Relaxed surfaces of Mg4Ag5Cd (P4/mmm)

Miller indices refer to the conventional cell with roughly a = 3.3 Å, c = 16.4 Å. A slab's termination, or an adsorbate's site, needn't be the most stable one. Unless it was free, the lattice is the bulk crystal's, which may come from another functional.

A (110) slab (20 Ag, 4 Cd and 16 Mg atoms), relaxed in r2SCAN:
40
Lattice="4.7084 0 0 0 16.3733 0 0 0 21.4627" pbc="T T F"
Cd 0 8.187 6.878
Mg 0 4.957 7.015
Mg 0 11.416 7.015
Mg 0 1.665 7.203
Mg 0 14.709 7.203
Ag 2.354 6.562 7.294
Ag 2.354 9.812 7.294
Ag 2.354 0 7.427
Ag 2.354 3.354 7.368
Ag 2.354 13.02 7.368
Ag 0 6.545 9.344
Ag 0 9.828 9.344
Ag 0 0 9.529
Ag 0 3.385 9.46
Ag 0 12.988 9.46
Mg 2.354 1.703 9.636
Mg 2.354 4.996 9.635
Mg 2.354 11.378 9.635
Mg 2.354 14.67 9.636
Cd 2.354 8.187 9.705
Mg 0 1.703 11.826
Mg 0 4.996 11.828
Cd 0 8.187 11.757
Mg 0 11.378 11.828
Mg 0 14.67 11.826
Ag 2.354 0 11.933
Ag 2.354 3.385 12.002
Ag 2.354 12.988 12.002
Ag 2.354 6.545 12.119
Ag 2.354 9.828 12.119
Ag 0 0 14.036
Ag 0 3.354 14.095
Ag 0 13.02 14.095
Ag 0 6.562 14.169
Ag 0 9.812 14.169
Mg 2.354 1.665 14.26
Mg 2.354 14.709 14.26
Mg 2.354 4.957 14.447
Mg 2.354 11.416 14.447
Cd 2.354 8.187 14.585

A (110) slab with H added as an adsorbate (40 Ag, 8 Cd, 1 H and 32 Mg atoms), relaxed in r2SCAN with the first 40 atoms held:
81
Lattice="9.4169 0 0 0 16.3733 0 0 0 21.4627" pbc="T T F"
Cd 0 8.187 5.628
Cd 4.708 8.187 5.628
Mg 0 4.957 5.765
Mg 4.708 4.957 5.765
Mg 0 11.416 5.765
Mg 4.708 11.416 5.765
Mg 0 1.665 5.953
Mg 4.708 1.665 5.953
Ag 2.354 6.562 6.044
Ag 7.063 6.562 6.044
Ag 2.354 9.812 6.044
Ag 7.063 9.812 6.044
Mg 0 14.709 5.953
Mg 4.708 14.709 5.953
Ag 2.354 3.354 6.118
Ag 7.063 3.354 6.118
Ag 2.354 13.02 6.118
Ag 7.063 13.02 6.118
Ag 2.354 0 6.177
Ag 7.063 0 6.177
Ag 0 6.545 8.094
Ag 4.708 6.545 8.094
Ag 0 9.828 8.094
Ag 4.708 9.828 8.094
Ag 0 3.385 8.21
Ag 4.708 3.385 8.21
Ag 0 12.988 8.21
Ag 4.708 12.988 8.21
Ag 0 0 8.279
Ag 4.708 0 8.279
Mg 2.354 1.703 8.386
Mg 7.063 1.703 8.386
Mg 2.354 4.996 8.385
Mg 7.063 4.996 8.385
Mg 2.354 11.378 8.385
Mg 7.063 11.378 8.385
Mg 2.354 14.67 8.386
Mg 7.063 14.67 8.386
Cd 2.354 8.187 8.455
Cd 7.063 8.187 8.455
Cd 4.704 8.17 10.545
Cd 9.412 8.186 10.525
Mg 4.704 1.714 10.597
Mg 9.413 1.706 10.564
Mg 4.704 5.005 10.572
Mg 9.412 4.996 10.579
Mg 4.703 11.394 10.582
Mg 9.412 11.368 10.591
Mg 4.704 14.665 10.555
Mg 9.412 14.694 10.596
Ag 2.337 12.997 10.742
Ag 7.068 12.996 10.742
Ag 2.359 16.368 10.661
Ag 7.048 16.37 10.662
Ag 2.338 3.405 10.782
Ag 7.07 3.404 10.784
Ag 2.335 6.538 10.904
Ag 7.071 6.539 10.906
Ag 2.361 9.84 10.851
Ag 7.046 9.84 10.853
Ag 9.407 0.074 12.799
Ag 9.406 13.014 12.837
Ag 4.698 13.06 12.841
Ag 4.699 16.318 12.77
Ag 9.405 3.198 12.889
Ag 4.694 3.407 12.861
Ag 4.692 6.516 12.95
Ag 4.697 9.842 12.914
Ag 9.403 9.791 12.939
Mg 2.401 1.644 13.001
Mg 6.995 1.646 13.005
Ag 9.403 6.699 12.966
Mg 2.321 14.716 12.995
Mg 7.076 14.716 12.996
Mg 2.295 4.955 13.218
Mg 7.092 4.955 13.215
Mg 2.349 11.427 13.186
Mg 7.045 11.427 13.187
Cd 2.387 8.22 13.345
Cd 7.002 8.217 13.348
H 0.034 4.935 13.704

A (110) slab with H added as an adsorbate (40 Ag, 8 Cd, 1 H and 32 Mg atoms), relaxed in r2SCAN with the first 40 atoms held:
81
Lattice="9.4169 0 0 0 16.3733 0 0 0 21.4627" pbc="T T F"
Cd 0 8.187 5.628
Cd 4.708 8.187 5.628
Mg 0 4.957 5.765
Mg 4.708 4.957 5.765
Mg 0 11.416 5.765
Mg 4.708 11.416 5.765
Mg 0 1.665 5.953
Mg 4.708 1.665 5.953
Ag 2.354 6.562 6.044
Ag 7.063 6.562 6.044
Ag 2.354 9.812 6.044
Ag 7.063 9.812 6.044
Mg 0 14.709 5.953
Mg 4.708 14.709 5.953
Ag 2.354 3.354 6.118
Ag 7.063 3.354 6.118
Ag 2.354 13.02 6.118
Ag 7.063 13.02 6.118
Ag 2.354 0 6.177
Ag 7.063 0 6.177
Ag 0 6.545 8.094
Ag 4.708 6.545 8.094
Ag 0 9.828 8.094
Ag 4.708 9.828 8.094
Ag 0 3.385 8.21
Ag 4.708 3.385 8.21
Ag 0 12.988 8.21
Ag 4.708 12.988 8.21
Ag 0 0 8.279
Ag 4.708 0 8.279
Mg 2.354 1.703 8.386
Mg 7.063 1.703 8.386
Mg 2.354 4.996 8.385
Mg 7.063 4.996 8.385
Mg 2.354 11.378 8.385
Mg 7.063 11.378 8.385
Mg 2.354 14.67 8.386
Mg 7.063 14.67 8.386
Cd 2.354 8.187 8.455
Cd 7.063 8.187 8.455
Cd 0.004 8.187 10.535
Cd 4.711 8.187 10.53
Ag 2.412 0 10.601
Mg 0.022 1.68 10.602
Mg 4.729 1.705 10.581
Mg 0.007 5.002 10.575
Mg 4.708 4.992 10.597
Mg 0.007 11.371 10.575
Mg 4.708 11.381 10.597
Mg 0.022 14.693 10.602
Mg 4.729 14.668 10.581
Ag 7.107 0 10.706
Ag 7.075 3.39 10.745
Ag 7.075 12.983 10.745
Ag 2.354 3.366 10.797
Ag 2.354 13.007 10.797
Ag 2.36 6.541 10.893
Ag 7.064 6.538 10.879
Ag 2.36 9.833 10.893
Ag 7.064 9.835 10.879
Ag 4.784 0 12.741
Ag 0.012 3.389 12.837
Ag 0.012 12.985 12.837
Ag 9.402 0 12.871
Ag 4.715 3.333 12.868
Ag 0.008 6.55 12.933
Ag 4.713 6.564 12.934
Ag 0.008 9.824 12.933
Ag 4.713 9.809 12.934
Ag 4.715 13.04 12.868
Mg 2.368 1.618 13.037
Mg 7.088 1.689 13.013
Mg 7.088 14.684 13.013
Mg 2.368 14.755 13.037
Mg 2.37 4.964 13.239
Mg 7.058 4.959 13.219
Mg 2.37 11.409 13.239
Mg 7.058 11.414 13.219
Cd 7.073 8.187 13.348
Cd 2.357 8.187 13.364
H 1.536 0 13.935

A (110) slab with H added as an adsorbate (40 Ag, 8 Cd, 1 H and 32 Mg atoms), relaxed in r2SCAN with the first 40 atoms held:
81
Lattice="9.4169 0 0 0 16.3733 0 0 0 21.4627" pbc="T T F"
Cd 0 8.187 5.628
Cd 4.708 8.187 5.628
Mg 0 4.957 5.765
Mg 4.708 4.957 5.765
Mg 0 11.416 5.765
Mg 4.708 11.416 5.765
Mg 0 1.665 5.953
Mg 4.708 1.665 5.953
Ag 2.354 6.562 6.044
Ag 7.063 6.562 6.044
Ag 2.354 9.812 6.044
Ag 7.063 9.812 6.044
Mg 0 14.709 5.953
Mg 4.708 14.709 5.953
Ag 2.354 3.354 6.118
Ag 7.063 3.354 6.118
Ag 2.354 13.02 6.118
Ag 7.063 13.02 6.118
Ag 2.354 0 6.177
Ag 7.063 0 6.177
Ag 0 6.545 8.094
Ag 4.708 6.545 8.094
Ag 0 9.828 8.094
Ag 4.708 9.828 8.094
Ag 0 3.385 8.21
Ag 4.708 3.385 8.21
Ag 0 12.988 8.21
Ag 4.708 12.988 8.21
Ag 0 0 8.279
Ag 4.708 0 8.279
Mg 2.354 1.703 8.386
Mg 7.063 1.703 8.386
Mg 2.354 4.996 8.385
Mg 7.063 4.996 8.385
Mg 2.354 11.378 8.385
Mg 7.063 11.378 8.385
Mg 2.354 14.67 8.386
Mg 7.063 14.67 8.386
Cd 2.354 8.187 8.455
Cd 7.063 8.187 8.455
Cd 4.708 8.191 10.515
Mg 0 1.704 10.566
Mg 4.708 1.707 10.56
Mg 0 4.997 10.593
Mg 4.708 4.979 10.611
Cd 0 8.171 10.554
Mg 0 11.396 10.609
Mg 4.708 11.371 10.568
Mg 0 14.669 10.573
Mg 4.708 14.685 10.599
Ag 2.337 0.018 10.706
Ag 7.08 0.018 10.706
Ag 2.366 12.982 10.737
Ag 7.051 12.982 10.737
Ag 2.336 3.372 10.787
Ag 7.081 3.372 10.787
Ag 2.363 6.546 10.863
Ag 7.054 6.546 10.863
Ag 2.347 9.832 10.87
Ag 7.07 9.832 10.87
Ag 4.708 0.073 12.803
Ag 4.708 12.976 12.836
Ag 0 16.239 12.826
Ag 4.708 3.281 12.872
Ag 0 3.467 12.903
Ag 4.708 6.598 12.919
Ag 0 9.812 12.935
Ag 4.708 9.823 12.917
Ag 0 13.094 12.869
Mg 2.303 1.664 13.039
Mg 7.114 1.664 13.039
Ag 0 6.516 12.961
Mg 2.407 14.691 13.002
Mg 7.01 14.691 13.002
Mg 2.402 4.974 13.217
Mg 7.015 4.974 13.217
Mg 2.339 11.423 13.203
Mg 7.078 11.423 13.203
Cd 2.348 8.189 13.333
Cd 7.069 8.189 13.333
H 0 1.644 13.549

A (110) slab with H added as an adsorbate (40 Ag, 8 Cd, 1 H and 32 Mg atoms), relaxed in r2SCAN with the first 40 atoms held:
81
Lattice="9.4169 0 0 0 16.3733 0 0 0 21.4627" pbc="T T F"
Cd 0 8.187 5.628
Cd 4.708 8.187 5.628
Mg 0 4.957 5.765
Mg 4.708 4.957 5.765
Mg 0 11.416 5.765
Mg 4.708 11.416 5.765
Mg 0 1.665 5.953
Mg 4.708 1.665 5.953
Ag 2.354 6.562 6.044
Ag 7.063 6.562 6.044
Ag 2.354 9.812 6.044
Ag 7.063 9.812 6.044
Mg 0 14.709 5.953
Mg 4.708 14.709 5.953
Ag 2.354 3.354 6.118
Ag 7.063 3.354 6.118
Ag 2.354 13.02 6.118
Ag 7.063 13.02 6.118
Ag 2.354 0 6.177
Ag 7.063 0 6.177
Ag 0 6.545 8.094
Ag 4.708 6.545 8.094
Ag 0 9.828 8.094
Ag 4.708 9.828 8.094
Ag 0 3.385 8.21
Ag 4.708 3.385 8.21
Ag 0 12.988 8.21
Ag 4.708 12.988 8.21
Ag 0 0 8.279
Ag 4.708 0 8.279
Mg 2.354 1.703 8.386
Mg 7.063 1.703 8.386
Mg 2.354 4.996 8.385
Mg 7.063 4.996 8.385
Mg 2.354 11.378 8.385
Mg 7.063 11.378 8.385
Mg 2.354 14.67 8.386
Mg 7.063 14.67 8.386
Cd 2.354 8.187 8.455
Cd 7.063 8.187 8.455
Cd 0 8.187 10.533
Cd 4.708 8.187 10.523
Mg 0 1.684 10.592
Mg 4.708 1.689 10.574
Mg 0 5.015 10.555
Mg 4.708 4.985 10.604
Mg 0 11.358 10.555
Mg 4.708 11.388 10.604
Mg 0 14.69 10.592
Mg 4.708 14.684 10.574
Ag 2.324 0 10.726
Ag 7.093 0 10.726
Ag 2.349 3.384 10.768
Ag 7.068 3.384 10.768
Ag 2.349 12.989 10.768
Ag 7.068 12.989 10.768
Ag 2.358 6.544 10.883
Ag 7.058 6.544 10.883
Ag 2.358 9.83 10.883
Ag 7.058 9.83 10.883
Ag 0 0 12.826
Ag 4.708 0 12.781
Ag 0 3.445 12.809
Ag 0 12.928 12.809
Ag 4.708 3.306 12.86
Ag 0 6.548 12.931
Ag 4.708 6.573 12.932
Ag 0 9.826 12.931
Ag 4.708 9.8 12.932
Ag 4.708 13.067 12.86
Mg 2.321 1.662 13.025
Mg 7.096 1.662 13.025
Mg 2.321 14.712 13.025
Mg 7.096 14.712 13.025
Mg 2.383 4.964 13.23
Mg 7.034 4.964 13.23
Mg 2.383 11.41 13.23
Mg 7.034 11.41 13.23
Cd 2.346 8.187 13.351
Cd 7.071 8.187 13.351
H 0 0 14.506
